Relaxed structures: amorphous SiO2/HfO2 with an oxide layer of 75% Na and 25% Nb

Each slab has the added oxide between SiO2 below and HfO2 above. Learned potentials melted, quenched and relaxed it. DFT then relaxed only its middle, for up to 12 steps.

A slab (Hf24Na6Nb2O104Si24), relaxed in r2SCAN:
160
Lattice="10.5 0 0 0 10.5 0 0 0 28" pbc="T T F"
O 4.819 0.511 5.015
O 2.461 5.691 5.178
O 5.513 8.206 5.167
O 2.208 0.648 5.343
O 7.657 6.452 5.32
O 1.726 8.403 5.282
O 7.354 10.024 5.282
O 10.147 10.12 5.255
O 3.628 3.132 5.369
O 5.112 5.533 5.355
O 10.402 6.494 5.549
Si 5.764 9.775 5.61
Si 3.611 1.467 5.691
Si 3.704 4.766 5.781
Si 6.106 6.777 5.758
Si 1.471 6.856 5.816
Si 1.202 9.896 5.761
Si 8.765 9.824 6.099
Si 8.962 6.721 6.29
O 8.879 8.307 6.695
O 1.555 2.949 6.807
O 5.441 9.821 7.217
O 8.666 0.412 7.289
O 3.866 1.414 7.292
O 8.414 3.063 7.437
O 3.632 4.993 7.402
O 1.766 6.825 7.425
O 6.324 6.992 7.364
O 1.096 9.805 7.366
O 8.94 5.704 7.57
Si 5.03 0.634 8.108
Si 7.987 1.631 8.086
O 6.371 1.542 8.159
Si 3.048 6.274 8.246
Si 1.278 2.843 8.303
Si 8.961 4.293 8.367
O 4.09 7.516 8.445
O 0.04 3.918 8.727
Si 5.6 6.863 8.766
O 0.68 1.405 8.899
Si 0.815 10.326 8.856
O 5.225 5.37 9.32
Na 10.318 7.242 9.424
O 2.533 2.913 9.465
O 4.411 0.805 9.617
O 8.505 1.57 9.628
O 8.023 4.677 9.63
O 2.402 5.618 9.595
O 9.91 9.797 9.579
O 1.937 9.667 9.836
O 6.729 7.244 9.873
Si 3.692 2.127 10.31
Si 9.129 0.397 10.539
Si 7.654 5.996 10.559
O 4.827 3.252 10.747
Si 5.143 4.811 10.839
Si 2.429 5.9 11.184
O 8.938 6.634 11.161
O 1.899 7.41 11.176
Na 0.936 2.987 11.27
Si 2.067 8.998 11.306
O 8.026 10.226 11.494
O 10.236 1.092 11.589
O 6.536 5.269 11.598
O 4 5.703 11.643
O 3.027 1.668 11.71
O 3.441 9.322 12.031
O 1.492 5.059 12.188
O 0.754 9.314 12.231
O 5.641 0.797 12.56
Na 9.337 8.046 12.745
Si 0.199 0.194 12.901
Na 4.884 7.609 12.891
Hf 3.837 0.478 13.166
Nb 7.442 0.709 13.189
O 7.919 2.394 13.327
O 1.476 0.818 13.68
Na 7.933 4.615 13.678
O 9.395 10.336 13.754
O 9.846 6.032 13.891
Nb 1.031 5.578 14.138
O 2.315 6.944 14.166
O 4.187 9.415 14.555
O 1.385 3.809 14.672
O 6.841 0.008 14.817
O 3.833 1.355 15.078
Hf 1.872 2.018 15.309
O 5.174 6.973 15.39
Hf 3.412 7.95 15.551
Na 9.156 10.2 15.931
O 0.19 1.403 16.179
Hf 5.406 0.098 16.301
O 0.608 6.138 16.309
O 8.245 6.215 16.593
O 2.065 8.842 16.772
O 6.452 1.617 16.99
Si 9.732 6.762 16.997
O 7.044 9.151 17.038
Hf 6.081 7.316 17.128
O 2.231 2.37 17.214
O 3.159 5.387 17.168
O 4.557 8.771 17.178
O 9.655 8.328 17.344
O 6.079 5.192 17.415
O 4.156 0.452 18.104
Hf 0.264 1.87 18.081
O 9.188 3.192 18.068
Si 4.549 5.222 18.079
Hf 1.503 5.526 18.294
O 9.272 0.479 18.367
O 9.925 5.89 18.417
Hf 7.627 1.863 18.531
Hf 7.97 5.162 18.524
Hf 2.895 9.156 18.475
O 4.679 6.758 18.626
Hf 8.249 9.146 18.652
Hf 3.359 2.105 18.782
O 4.323 3.808 18.833
O 1.669 0.373 19.039
O 7.36 7.19 18.971
O 1.375 3.601 19.11
O 1.776 7.306 19.08
O 6.882 0.09 19.22
O 6.917 3.616 19.217
O 2.856 1.93 20.748
O 2.852 5.429 20.747
O 2.858 8.943 20.749
O 8.109 1.931 20.766
O 8.104 5.434 20.765
O 8.113 8.94 20.766
O 0.324 5.429 20.948
O 0.327 1.93 20.952
O 5.583 1.933 20.958
O 5.578 5.434 20.952
O 0.33 8.932 20.953
O 5.584 8.935 20.957
Hf 1.444 0.182 21.234
Hf 1.44 3.68 21.231
Hf 6.694 3.683 21.248
Hf 1.439 7.181 21.23
Hf 6.693 7.184 21.249
Hf 6.698 0.184 21.251
Hf 4.103 1.932 22.338
Hf 9.361 1.928 22.348
Hf 4.102 5.432 22.336
Hf 9.358 5.428 22.348
Hf 4.106 8.935 22.337
Hf 9.363 8.93 22.349
O 2.813 0.187 22.709
O 8.067 0.183 22.727
O 2.809 3.684 22.705
O 8.063 3.682 22.722
O 2.81 7.184 22.699
O 8.064 7.183 22.722
O 0.01 0.179 22.769
O 5.253 0.182 22.771
O 0.006 3.679 22.766
O 5.249 3.685 22.766
O 0.006 7.177 22.764
O 5.248 7.183 22.767

A slab (Hf24Na6Nb2O104Si24), relaxed in r2SCAN:
160
Lattice="10.5 0 0 0 10.5 0 0 0 28" pbc="T T F"
O 3.666 2.724 5.147
O 3.032 5.545 5.071
O 1.016 7.548 5.105
O 10.329 9.98 5.296
O 8.821 7.913 5.372
O 4.324 0.111 5.532
O 6.169 8.656 5.496
O 1.853 0.997 5.679
O 6.963 6.157 5.736
O 3.54 8.05 5.733
O 9.912 2.078 5.792
Si 3.625 4.202 5.837
Si 2.386 6.914 5.753
Si 10.304 8.427 5.774
Si 3.38 1.358 5.999
Si 7.364 7.682 6.039
Si 0.332 0.782 6.114
Si 4.714 9.126 6.077
O 7.902 3.769 6.224
O 5.187 4.408 6.204
O 10.488 4.592 6.516
Si 6.7 4.818 6.582
Si 9.413 3.357 6.659
O 2.556 3.998 7.06
O 1.871 6.428 7.236
O 10.494 8.426 7.404
Si 1.29 4.928 7.472
O 3.558 1.579 7.606
O 7.48 7.823 7.639
O 0.295 0.471 7.718
O 4.841 9.188 7.678
O 9.469 2.91 8.22
O 6.757 5.049 8.193
Si 10.331 9.633 8.493
O 4.723 3.605 8.82
Si 4.261 2.065 8.978
O 0.881 4.572 8.989
Si 7.611 8.408 9.132
O 8.808 9.557 9.116
Si 4.937 9.798 9.15
O 5.364 0.876 9.168
Si 6.167 4.173 9.43
Si 10.117 3.678 9.499
O 0.922 9.371 9.637
O 6.325 9.188 9.731
O 2.513 7.119 9.917
O 6.989 3.001 10
O 3.593 9.567 9.976
Na 7.567 0.986 10.116
O 7.769 7.246 10.242
O 9.088 4.674 10.255
Si 2.245 8.598 10.256
O 3.394 2 10.355
O 5.819 5.373 10.546
O 0.167 2.66 10.646
Na 3.197 5.318 10.777
Si 6.782 6.46 11.271
Si 8.827 4.492 11.847
O 1.972 8.824 11.869
Si 3.329 2.08 11.963
O 5.779 7.426 12.112
Si 0.619 3.08 12.181
O 2.237 3.28 12.199
O 7.84 5.721 12.308
O 8.25 3.12 12.422
O 10.382 4.551 12.485
O 2.929 0.681 12.642
O 4.683 2.536 12.725
Si 2.61 9.653 13.05
O 0.19 2.008 13.258
O 3.589 6.293 13.37
Si 4.766 7.473 13.386
O 9.096 10.365 13.438
O 4.058 8.961 13.508
Hf 8.744 1.938 13.963
Si 5.331 2.634 14.215
O 6.696 1.778 14.327
O 1.56 9.663 14.295
O 5.482 4.247 14.564
Na 7.424 5.515 14.665
O 5.524 7.04 14.731
Na 0.303 5.102 14.833
Nb 10.183 9.828 14.793
O 2.527 4.259 15.099
Nb 3.952 5.401 15.081
O 9.578 8.127 15.088
O 9.123 3.446 15.198
Na 5.251 10.315 15.156
O 4.461 2.079 15.488
O 9.557 0.933 15.728
O 3.526 6.606 16.514
O 7.95 6.234 16.714
Na 5.873 7.785 16.81
O 0.597 4.101 16.93
O 0.624 6.771 16.946
O 7.743 9.094 16.9
O 0.545 9.349 16.915
O 3.852 9.285 16.877
Hf 9.524 2.729 17.044
Hf 2.415 3.068 17.027
O 4.245 4.279 16.958
Hf 9.226 7.717 17.143
O 7.485 3.441 17.215
Hf 5.606 2.717 17.28
Hf 2.224 8.068 17.313
O 1.019 1.669 17.494
O 6.064 0.832 17.672
O 3.729 1.801 18.008
O 9.076 1.123 18.358
Hf 7.599 5.194 18.42
Hf 0.358 0.064 18.5
Hf 0.554 5.406 18.519
O 5.87 6.337 18.519
Hf 7.573 10.22 18.467
Hf 4.224 10.401 18.452
Hf 4.112 5.525 18.587
O 2.345 4.058 18.84
O 9.298 6.434 18.802
O 2.388 6.711 18.827
O 9.426 3.912 18.888
O 2.272 9.484 18.916
O 5.7 3.822 19.008
O 9.363 9.108 18.958
O 5.811 9.235 19.037
O 0.565 5.106 20.623
O 4.074 5.105 20.619
O 7.571 5.104 20.622
O 0.569 10.358 20.622
O 4.076 10.36 20.617
O 7.579 10.354 20.626
O 0.569 2.581 20.811
O 4.072 2.584 20.812
O 7.57 2.577 20.812
O 0.573 7.833 20.814
O 4.077 7.835 20.802
O 7.579 7.83 20.814
Hf 2.32 3.701 21.104
Hf 5.823 3.701 21.106
Hf 9.318 3.7 21.104
Hf 2.326 8.953 21.1
Hf 5.83 8.953 21.101
Hf 9.326 8.953 21.112
Hf 0.571 1.117 22.203
Hf 4.073 1.118 22.201
Hf 7.572 1.116 22.207
Hf 0.57 6.367 22.203
Hf 4.073 6.37 22.196
Hf 7.572 6.365 22.204
O 2.321 2.269 22.631
O 5.821 2.27 22.636
O 9.32 2.268 22.632
O 2.321 5.081 22.569
O 5.823 5.079 22.575
O 9.32 5.076 22.575
O 2.326 7.52 22.625
O 5.821 7.521 22.626
O 9.323 7.518 22.639
O 2.328 10.329 22.568
O 5.824 10.329 22.57
O 9.326 10.328 22.583

A slab (Hf24Na6Nb2O104Si24), relaxed in r2SCAN:
160
Lattice="10.5 0 0 0 10.5 0 0 0 29" pbc="T T F"
O 9.397 2.346 5.422
O 8.346 4.826 5.429
O 0.727 4.237 5.455
Si 9.644 3.925 5.824
O 1.41 1.772 5.892
O 10.32 10.194 5.913
O 6.551 6.678 6.035
O 3.377 3.662 6.099
Si 10.37 1.303 6.208
Si 1.814 3.294 6.302
O 2.364 9.515 6.417
Si 7.235 5.285 6.545
O 4.699 8.564 6.641
O 6.019 4.172 6.69
Si 0.819 9.331 6.867
O 4.219 6.012 6.96
Si 5.361 7.169 7.027
Si 4.443 4.417 7.083
O 0.429 7.787 7.196
O 9.6 4.135 7.411
Si 3.451 9.07 7.545
O 9.992 1.498 7.789
O 1.483 3.366 7.9
O 7.773 5.666 8.055
O 2.749 7.837 8.383
O 0.869 9.965 8.368
Si 0.24 4.218 8.529
Si 1.226 7.245 8.544
O 4.053 10.207 8.548
O 4.112 3.984 8.608
O 0.948 5.666 8.641
O 5.928 7.349 8.555
Si 10.428 0.563 9.043
Si 7.266 6.721 9.181
O 8.245 8.009 9.319
O 6.57 10.151 9.582
Si 5.052 0.138 9.801
O 9.143 10.433 9.767
O 4.865 1.737 9.879
Si 4.222 3.226 10.03
O 0.05 3.633 10.029
O 0.82 7.89 9.99
O 0.911 1.212 10.147
Si 7.925 9.407 10.111
Na 2.264 9.817 10.075
O 2.699 3.107 10.565
O 6.959 5.998 10.572
Si 1.166 2.702 10.813
O 5.15 4.112 10.98
O 4.368 9.816 11.004
Si 6.009 5.279 11.696
Si 0.914 7.814 11.663
O 7.772 8.978 11.653
O 2.323 8.67 12
O 0.776 6.394 12.238
O 10.321 8.937 12.21
O 0.911 2.531 12.383
O 5.002 6.326 12.391
Si 3.668 9.459 12.435
O 5.861 1.16 12.815
O 7.029 4.714 12.781
Si 8.82 8.986 12.928
O 3.289 0.388 13.105
Na 9.482 5.649 13.163
Na 0.354 0.427 13.338
O 4.641 8.673 13.414
O 8.707 10.466 13.548
Si 4.485 1.45 13.576
O 3.701 2.882 13.582
Si 4.798 7.096 13.819
O 8.73 7.787 13.986
O 7.963 2.764 14.137
Nb 1.633 2.927 14.196
Si 7.26 4.194 14.331
O 1.558 4.769 14.389
O 3.332 6.714 14.409
Hf 7.195 0.942 14.498
O 5.955 6.916 14.87
O 8.222 5.292 15.019
O 5.059 1.233 15.126
O 0.213 2.347 15.108
O 5.922 4.008 15.22
Si 2.445 5.759 15.342
O 1.17 10.311 15.341
Na 0.404 8.245 15.354
O 7.084 9.503 15.549
O 2.622 2.03 15.595
Hf 7.727 7.218 15.835
Hf 4.385 3.079 16.019
O 1.451 6.511 16.346
O 7.702 1.417 16.406
O 3.344 4.852 16.356
Na 8.921 3.44 16.687
Na 4.721 9.901 16.675
Nb 1.278 0.904 16.792
O 9.21 8.364 16.852
Hf 7.977 10.126 17.203
O 8.428 6.02 17.486
O 9.988 0.542 17.597
O 6.517 7.666 17.638
O 4.556 2.449 17.809
O 1.501 2.61 17.761
O 2.577 0.015 17.857
Hf 2.21 5.928 18.231
O 6.316 10.485 18.31
O 2.928 7.681 18.518
O 6.804 3.753 18.609
Hf 6.773 5.718 18.701
Hf 9.528 7.451 18.733
Hf 6.293 1.917 19.174
Hf 2.866 2.529 19.244
O 3.04 4.44 19.213
O 0.569 6.234 19.229
O 8.383 9.197 19.223
O 0.5 8.964 19.309
Hf 6.196 8.563 19.515
Hf 9.913 0.157 19.584
Hf 2.599 9.281 19.558
O 5.29 6.655 19.696
O 8.163 1.281 19.864
O 8.054 6.627 19.927
O 4.514 9.406 19.871
O 1.238 1.045 19.951
O 4.532 1.543 20.01
O 2.856 2.688 21.541
O 6.356 2.69 21.542
O 9.849 2.692 21.544
O 2.855 7.94 21.554
O 6.356 7.942 21.555
O 9.848 7.944 21.556
O 2.857 0.162 21.739
O 6.358 0.162 21.742
O 9.856 0.164 21.742
O 2.858 5.415 21.745
O 6.359 5.415 21.747
O 9.858 5.417 21.749
Hf 1.107 1.278 22.025
Hf 4.609 1.277 22.025
Hf 8.106 1.28 22.027
Hf 1.107 6.53 22.039
Hf 4.609 6.529 22.038
Hf 8.107 6.533 22.042
Hf 2.858 3.939 23.128
Hf 6.358 3.939 23.13
Hf 9.857 3.941 23.131
Hf 2.857 9.195 23.134
Hf 6.357 9.195 23.137
Hf 9.856 9.197 23.137
O 1.106 2.647 23.496
O 4.607 2.646 23.497
O 8.105 2.647 23.502
O 1.104 7.901 23.509
O 4.606 7.9 23.511
O 8.104 7.901 23.517
O 1.111 5.087 23.562
O 4.607 5.086 23.561
O 8.109 5.088 23.563
O 1.108 10.342 23.556
O 4.606 10.342 23.557
O 8.107 10.344 23.559

A slab (Hf24Na6Nb2O104Si24), relaxed in r2SCAN:
160
Lattice="10.5 0 0 0 10.5 0 0 0 29" pbc="T T F"
O 9.19 0.723 5.5
O 6.332 1.3 5.479
O 3.861 0.31 5.642
O 1.359 10.039 5.726
O 3.289 8.157 5.906
O 3.444 5.372 6.059
Si 7.74 1.018 6.253
Si 4.929 1.329 6.333
Si 2.856 9.693 6.288
Si 10.483 0.13 6.371
O 4.402 2.863 6.413
Si 3.821 6.833 6.685
O 5.456 6.79 6.702
Si 3.469 4.04 7.008
O 7.414 4.981 6.972
O 7.447 10.14 7.035
O 1.947 3.514 7.058
O 8.003 7.577 7.068
O 0.426 1.409 7.241
O 7.867 2.301 7.24
O 9.841 3.925 7.206
O 9.927 9.384 7.244
Si 6.879 6.454 7.397
Si 0.567 2.962 7.632
Si 8.284 3.799 7.668
Si 8.409 9.022 7.673
O 5.157 0.792 7.866
O 3.045 9.826 7.919
O 3.082 6.84 8.163
O 3.98 4.497 8.513
O 5.314 8.679 8.686
Si 4.472 10.071 8.692
O 6.716 6.516 9.016
O 0.556 2.949 9.25
O 8.104 3.951 9.259
O 8.279 9.181 9.265
Si 3.375 5.744 9.359
Si 5.766 7.557 9.876
O 1.919 0.859 10.1
O 9.877 0.783 10.21
O 4.311 10.434 10.242
Si 0.635 1.79 10.34
O 4.434 6.562 10.253
O 2.24 5.109 10.38
Si 8.994 9.938 10.556
Si 7.561 4.043 10.751
Si 3.225 0.803 11.028
O 5.956 3.861 10.958
O 3.793 2.319 11.197
O 6.203 8.085 11.28
O 9.911 8.878 11.347
O 8.246 2.758 11.481
O 8.03 5.422 11.464
O 7.922 0.074 11.623
O 1.029 2.75 11.646
Si 1.459 4.368 11.626
O 0.052 5.098 11.845
Si 5.118 2.864 11.927
Na 4.182 7.441 12.209
Si 7.653 1.507 12.327
O 2.855 0.119 12.407
O 6.033 1.603 12.357
Si 9.199 5.587 12.572
O 2.311 4.608 12.996
Si 10.189 8.566 12.95
O 9.53 7.046 13.148
O 1.335 8.537 13.143
O 4.684 3.569 13.296
Na 7.221 8.803 13.256
Si 2.44 9.652 13.672
O 8.205 1.753 13.824
O 8.681 4.7 13.849
O 3.86 8.841 13.941
O 9.436 9.513 13.94
Si 3.551 4.404 14.078
O 4.242 5.893 14.261
Na 1.347 2.266 14.382
O 2.049 0.139 14.84
Nb 8.188 3.293 15.04
Nb 4.421 7.488 15.319
Na 4.353 0.548 15.429
O 2.901 3.699 15.353
O 6.074 8.37 15.445
Na 10.25 0.26 15.549
O 6.414 3.047 15.52
Na 1.056 5.914 15.537
O 9.897 2.802 15.603
O 2.643 7.646 15.856
O 8.146 4.345 17.018
O 4.825 6.878 17.154
O 4.495 1.778 17.317
O 1.025 4.411 17.314
O 4.356 9.43 17.31
O 8.068 9.64 17.315
O 1.067 1.88 17.392
O 8.048 1.886 17.406
O 4.545 4.299 17.422
O 8.048 7.138 17.412
O 0.817 9.639 17.371
O 0.776 7.122 17.485
Hf 6.226 3.114 17.608
Hf 2.785 3.233 17.596
Hf 6.354 8.43 17.579
Hf 9.851 3.151 17.682
Hf 2.492 8.492 17.708
Hf 9.666 8.443 17.887
Hf 4.451 0.479 18.87
Hf 7.967 0.536 18.888
Hf 0.973 0.575 18.916
Hf 1 5.734 18.917
Hf 4.575 5.734 18.874
Hf 8.03 5.75 18.856
O 6.368 4.617 19.043
O 6.221 9.899 19.01
O 9.733 4.64 19.105
O 2.768 4.657 19.101
O 2.8 7.17 19.232
O 2.673 9.94 19.159
O 6.219 1.901 19.316
O 9.784 1.927 19.341
O 2.785 1.963 19.314
O 6.226 7.177 19.303
O 9.703 9.907 19.274
O 9.689 7.156 19.434
O 1 0.779 21.009
O 4.496 0.78 21.011
O 7.999 0.78 21.01
O 1 6.03 21.013
O 4.497 6.029 21.014
O 7.996 6.031 21.014
O 0.997 3.301 21.202
O 4.498 3.302 21.206
O 7.998 3.302 21.205
O 0.998 8.551 21.204
O 4.501 8.554 21.203
O 7.997 8.551 21.207
Hf 2.747 2.184 21.495
Hf 6.247 2.185 21.495
Hf 9.748 2.184 21.494
Hf 2.749 7.434 21.497
Hf 6.247 7.433 21.5
Hf 9.748 7.434 21.499
Hf 0.998 4.767 22.592
Hf 4.497 4.768 22.595
Hf 7.998 4.768 22.593
Hf 0.998 10.018 22.591
Hf 4.499 10.018 22.592
Hf 7.998 10.017 22.593
O 2.747 0.808 22.967
O 6.249 0.802 22.962
O 9.748 0.804 22.963
O 2.745 3.616 23.021
O 6.249 3.612 23.024
O 9.748 3.614 23.022
O 2.748 6.058 22.97
O 6.245 6.053 22.97
O 9.748 6.055 22.967
O 2.749 8.868 23.02
O 6.247 8.862 23.029
O 9.749 8.864 23.025

A slab (Hf24Na6Nb2O104Si24), relaxed in r2SCAN:
160
Lattice="10.5 0 0 0 10.5 0 0 0 28" pbc="T T F"
O 3.067 4.83 5.044
O 4.667 7.1 5.112
O 5.625 4.54 5.164
O 2.52 8.545 5.239
O 5.421 1.825 5.425
O 1.335 2.779 5.454
O 0.708 10.421 5.497
Si 4.436 5.567 5.558
O 0.04 7.7 5.574
O 4.965 9.688 5.557
O 9.241 5.176 5.685
Si 4.02 8.399 5.848
O 3.071 0.876 5.945
O 7.597 3.036 5.923
Si 5.995 3.208 6.029
Si 1.106 8.886 5.957
Si 1.522 1.25 6.059
Si 2.011 4.146 6.086
Si 4.64 0.647 6.191
Si 10.241 6.297 6.352
O 1.077 5.396 6.54
Si 8.636 4.002 6.654
O 4.352 5.691 7.179
O 9.753 3.099 7.395
O 2.792 3.655 7.439
O 3.855 8.33 7.478
O 1.115 1.322 7.604
O 5.402 3.393 7.553
O 1.316 8.785 7.583
O 5.012 0.699 7.775
O 7.817 4.798 7.81
O 9.558 6.74 7.771
Si 4.153 4.334 8.038
Si 10.461 2.067 8.413
Si 2.661 8.774 8.501
Si 8.626 5.834 8.74
O 2.96 10.282 9.095
O 9.602 0.935 9.192
Si 4.409 0.497 9.251
O 0.594 2.962 9.619
O 4.244 4.45 9.622
O 7.537 6.638 9.602
O 9.565 5.009 9.715
O 2.569 7.846 9.818
O 5.307 9.922 10.052
O 4.262 1.842 10.197
Si 10.007 3.739 10.526
O 7.601 0.42 10.665
Si 9.067 1.007 10.739
Si 4.108 3.362 10.822
O 8.934 2.633 11.03
Si 7.298 6.845 11.208
Si 6.494 9.872 11.159
O 2.592 3.548 11.356
Si 2.273 7.731 11.437
O 7.159 8.442 11.364
O 1.915 6.156 11.616
O 1.02 8.738 11.746
O 5.94 6.139 11.759
O 9.978 0.334 11.904
O 0.128 4.319 11.898
O 5.131 3.695 12.035
O 8.54 6.224 12.001
Na 3.514 10.455 12.093
Si 1.742 4.681 12.165
O 3.425 8.118 12.47
O 5.841 10.43 12.499
Si 5.607 5.037 12.917
Si 0.468 9.822 12.853
Na 0.642 2.267 13.042
O 1.629 0.354 13.366
Hf 9.004 5.084 13.564
O 1.766 4.258 13.663
O 6.981 4.751 13.784
O 4.46 5.488 13.973
O 10.24 9.088 14.088
Si 5.773 10.025 14.105
O 9.463 3.202 14.177
O 5.822 8.412 14.288
O 4.136 10.207 14.284
Hf 3.75 7.945 14.603
O 9.749 6.401 14.706
O 6.691 0.487 14.925
O 3.22 2.434 15.025
O 2.173 6.545 14.958
Na 7.022 2.662 15.146
Nb 2.704 0.667 15.297
Hf 2.906 4.572 15.331
O 2.18 9.034 15.313
Na 8.603 9.979 15.435
Na 6.483 6.665 15.519
Hf 0.626 7.695 15.539
O 0.959 1.222 16.093
Hf 10.008 2.946 16.066
O 1.144 4.23 16.347
O 4.371 7.398 16.423
O 8.758 1.409 16.689
O 8.626 4.19 16.66
O 3.627 0.279 16.852
O 3.964 4.777 16.978
O 0.244 9.34 17.299
O 0.494 6.683 17.361
O 7.47 9.669 17.442
O 7.442 6.568 17.508
Hf 0.525 0.774 18.058
O 6.839 2.724 18.064
Nb 7.557 0.961 18.154
O 0.233 2.755 18.162
Hf 4.091 6.445 18.179
Hf 7.559 4.71 18.321
Hf 0.62 4.751 18.316
Hf 4.022 9.641 18.527
O 2.717 8.089 18.583
Na 4.537 3.102 18.672
Hf 7.397 8.127 18.69
Hf 0.599 8.096 18.799
O 5.346 8.104 18.793
O 2.208 0.299 19.027
O 5.728 0.397 18.982
O 5.699 5.394 19.036
O 2.3 5.514 19.037
O 9.213 0.584 19.07
O 9.323 5.233 19.087
O 9.248 7.948 19.324
O 0.513 4.21 20.664
O 4.01 4.208 20.666
O 7.51 4.209 20.664
O 0.512 9.46 20.663
O 4.011 9.458 20.664
O 7.512 9.459 20.661
O 0.513 1.487 20.857
O 4.013 1.486 20.858
O 7.512 1.486 20.857
O 0.513 6.736 20.858
O 4.012 6.734 20.861
O 7.513 6.735 20.857
Hf 2.262 0.373 21.148
Hf 5.761 0.373 21.147
Hf 9.262 0.373 21.146
Hf 2.261 5.622 21.15
Hf 5.762 5.622 21.149
Hf 9.263 5.622 21.148
Hf 0.513 2.958 22.247
Hf 4.012 2.957 22.248
Hf 7.512 2.958 22.248
Hf 0.512 8.209 22.248
Hf 4.013 8.208 22.248
Hf 7.513 8.208 22.245
O 2.259 4.253 22.624
O 5.762 4.254 22.623
O 9.262 4.251 22.621
O 2.26 9.503 22.621
O 5.763 9.503 22.62
O 9.261 9.502 22.618
O 2.263 1.811 22.672
O 5.762 1.812 22.672
O 9.262 1.811 22.671
O 2.262 7.061 22.673
O 5.764 7.063 22.671
O 9.262 7.061 22.672

A slab (Hf24Na6Nb2O104Si24), relaxed in r2SCAN:
160
Lattice="10.5 0 0 0 10.5 0 0 0 28" pbc="T T F"
O 4.816 9.271 5.005
O 5.303 1.534 5.131
O 2.946 6.941 5.228
O 7.318 10.379 5.216
O 1.127 8.597 5.319
O 5.71 4.229 5.432
Si 5.718 0.02 5.579
O 1.994 0.681 5.649
O 5.503 6.865 5.713
Si 4.252 7.87 5.721
O 0.053 6.23 5.795
O 7.854 5.862 5.931
Si 1.434 7.113 5.914
O 9.991 10.393 5.922
Si 5.011 2.874 6.013
O 3.381 3.003 5.979
O 0.699 2.908 6.089
Si 1.025 9.971 6.148
Si 8.499 0.38 6.228
O 8.59 2.023 6.206
Si 6.28 5.552 6.22
Si 2.096 2.129 6.405
Si 9.253 5.872 6.763
Si 9.8 2.844 6.936
O 5.594 0.103 7.202
O 3.852 8.416 7.188
O 9.397 4.352 7.302
O 1.685 7.072 7.534
O 5.571 2.79 7.558
O 1.512 9.627 7.678
O 8.112 10.235 7.671
O 6.005 5.307 7.821
O 2.183 1.842 8.009
O 9.069 6.907 8.027
Si 2.499 8.381 8.069
O 10.091 1.973 8.272
Si 6.66 10.375 8.384
Si 5.738 3.947 8.697
Si 1.009 2.255 9.012
O 6.295 8.95 9.095
O 1.395 3.841 9.293
Na 4.782 6.825 9.314
O 4.264 4.271 9.404
O 6.778 0.934 9.609
O 7.012 3.681 9.627
O 2.751 8.098 9.636
Si 9.293 6.875 9.67
Si 2.77 4.202 10.146
O 1.043 1.223 10.216
O 0.328 7.136 10.161
O 8.752 5.487 10.261
O 8.432 8.076 10.353
Si 6.816 8.438 10.585
O 2.543 5.719 10.738
Si 1.849 7.239 10.776
Si 7.88 4.285 10.912
O 2.83 2.902 11.103
O 5.901 7.296 11.107
Si 7.19 0.797 11.203
O 8.839 0.875 11.456
Si 1.892 1.619 11.545
O 6.889 9.733 11.593
O 9.01 3.367 11.651
O 6.773 4.589 11.994
O 2.62 0.357 12.123
O 6.398 1.831 12.123
Na 9.558 9.169 12.134
O 1.912 7.976 12.192
Si 9.539 2.037 12.424
O 0.68 2.199 12.497
Na 4.946 7.397 13.135
O 3.918 3.217 13.307
Nb 5.836 3.449 13.332
Hf 2.207 9.587 13.747
O 9.122 1.629 13.927
O 0.104 9.935 14.032
O 5.788 5.194 14.171
O 4.168 9.506 14.35
Na 6.096 0.398 14.511
Nb 2.612 2.711 14.647
O 2.179 0.965 14.701
O 6.529 2.685 14.741
Si 9.498 0.316 14.884
O 8.148 9.895 15.065
Na 1.295 6.234 15.23
O 1.25 3.802 15.251
O 2.116 8.29 15.314
Si 5.894 6.051 15.515
O 4.563 6.931 15.484
O 7.153 7.08 15.544
O 3.95 2.943 15.888
O 9.062 3.992 16.129
Hf 3.913 8.734 16.215
O 9.935 0.757 16.384
Hf 7.587 8.678 16.642
Na 0.801 9.296 16.82
O 5.973 5.065 16.87
O 5.815 9.657 16.928
O 10.09 6.093 17.032
O 2.824 10.214 17.043
O 2.308 5.234 17.144
Hf 0.272 4.124 17.233
Hf 7.686 3.608 17.363
O 7.103 1.749 17.521
O 9.32 8.861 17.586
Hf 3.557 3.659 17.666
O 1.855 2.655 17.881
O 4.188 7.382 18.11
O 9.471 2.803 18.3
O 7.419 7.408 18.331
Hf 9.361 0.79 18.376
O 4.377 2.042 18.51
Hf 5.845 0.555 18.561
Hf 2.554 0.814 18.602
Hf 9.679 7.058 18.626
Hf 5.886 6.239 18.676
Hf 2.413 6.48 18.711
O 1.015 7.826 18.725
O 0.649 0.128 19.007
O 7.439 4.795 19.036
O 4.163 4.964 19.129
O 0.663 5.118 19.13
O 7.674 10.298 19.106
O 4.159 10.111 19.21
O 2.418 0.943 20.741
O 5.914 0.94 20.743
O 9.418 0.939 20.748
O 2.42 6.193 20.749
O 5.916 6.189 20.752
O 9.415 6.189 20.752
O 2.413 3.666 20.944
O 5.914 3.665 20.943
O 9.419 3.662 20.943
O 2.414 8.918 20.947
O 5.917 8.912 20.942
O 9.415 8.913 20.939
Hf 0.665 4.778 21.236
Hf 4.164 4.78 21.237
Hf 7.668 4.779 21.234
Hf 0.664 10.029 21.228
Hf 4.167 10.027 21.23
Hf 7.665 10.028 21.229
Hf 2.415 2.19 22.329
Hf 5.914 2.192 22.327
Hf 9.416 2.193 22.33
Hf 2.415 7.443 22.333
Hf 5.917 7.441 22.334
Hf 9.416 7.445 22.331
O 0.673 0.897 22.702
O 4.167 0.897 22.701
O 7.659 0.9 22.699
O 0.672 6.15 22.706
O 4.166 6.146 22.711
O 7.667 6.149 22.707
O 0.664 3.337 22.762
O 4.161 3.337 22.757
O 7.667 3.339 22.754
O 0.661 8.59 22.756
O 4.167 8.587 22.755
O 7.666 8.591 22.755
